Triclinic NiTa2Br12 from first principles

This crystal was modelled from NiTa2F12 (P-1; itself a constructed crystal) by replacing F by Br.

Our DFT code relaxed the cell in r2SCAN+rVV10, with our DFT code's soft PAW datasets, plane waves to 500 eV, Gaussian smearing of 0.1 eV. That geometry also served for the hybrid HSE06 (our DFT code). A copy was also relaxed with rVV10 (our DFT code).

Computing times, on virtual CPUs of a shared AMD EPYC server
Method | k-points | One run
r2SCAN+rVV10 (our DFT code) | 5×4×2 | 83 s on 4 CPUs
r2SCAN+rVV10 (VASP) | 5×4×2 | not given
rVV10 (our DFT code) | 5×4×2 | 1.7 min on 2 CPUs
MS-PBEl (VASP) | 5×4×2 | not given
r2SCAN (our DFT code) | 5×4×2 | 72 s on 2 CPUs
r2SCANh (VASP) | 3×3×1 | not given
HSE06 (our DFT code) | 3×3×1 | 2 min on 2 CPUs
PBEsol+DMFT (w2dynamics) | 6×6×4 | not given
One run is the wall time to compute the 15-atom cell from scratch, at fixed geometry with those k-points, plus any analysis of its bands, orbitals and charges, which differs between methods. DMFT's k-points and times are for primitive cells, which can have fewer atoms, and one run covers its bands and all the iterations of its loop.

The formation energy's elemental references include the Br2 molecule. The spins were started parallel, and another order may lie lower.

The crystal is triclinic (P-1). Its primitive cell in extended XYZ format, in Å:
15
Lattice="6.3918 0.0817 -0.1046 3.1133 6.1538 -0.0748 0.1444 3.4265 10.6601" pbc="T T T"
Br 1.123 3.115 4.667
Br 8.527 6.547 5.814
Br 8.667 7.682 9.202
Br 0.982 1.98 1.279
Br 1.217 4.32 8.51
Br 8.433 5.342 1.971
Br 5.273 4.818 0.361
Br 4.376 4.844 10.12
Br 5.296 7.121 7.475
Br 4.354 2.541 3.006
Br 5.345 5.896 3.764
Br 4.304 3.766 6.717
Ni 0 0 0
Ta 3.39 5.694 7.871
Ta 6.26 3.968 2.61

Property | Method and value
Band gap (eV) | r2SCAN+rVV10 gives 1.55, HSE06 gives 2.48, rVV10 gives 0.83
Formation energy (eV/atom) | r2SCAN+rVV10 gives −1.180, rVV10 gives −1.083
Spin moment per atom (μB) | r2SCAN+rVV10 gives 0.13, HSE06 gives 0.13, rVV10 gives 0.13
Volume per atom (Å³) | r2SCAN+rVV10 gives 27.81, rVV10 gives 28.31

In r2SCAN+rVV10 the valence edge is mainly Br p. Dynamical mean-field theory (PBEsol+DMFT in w2dynamics; U = 8.9 eV and J = 0.93 eV on Ni d; a static U of 3 eV on Br p) describes the paramagnet at 600 K. Such results depend on U and J, and a gap is typically 0.6 eV off. The paramagnet is an insulator, whose states are 14% Ni d just below the gap and 0% just above. It has a gap of about 1.9 eV and unscreened d moments of up to 1.9 μB.

At 0 K, rVV10 finds no imaginary vibration at the zone centre.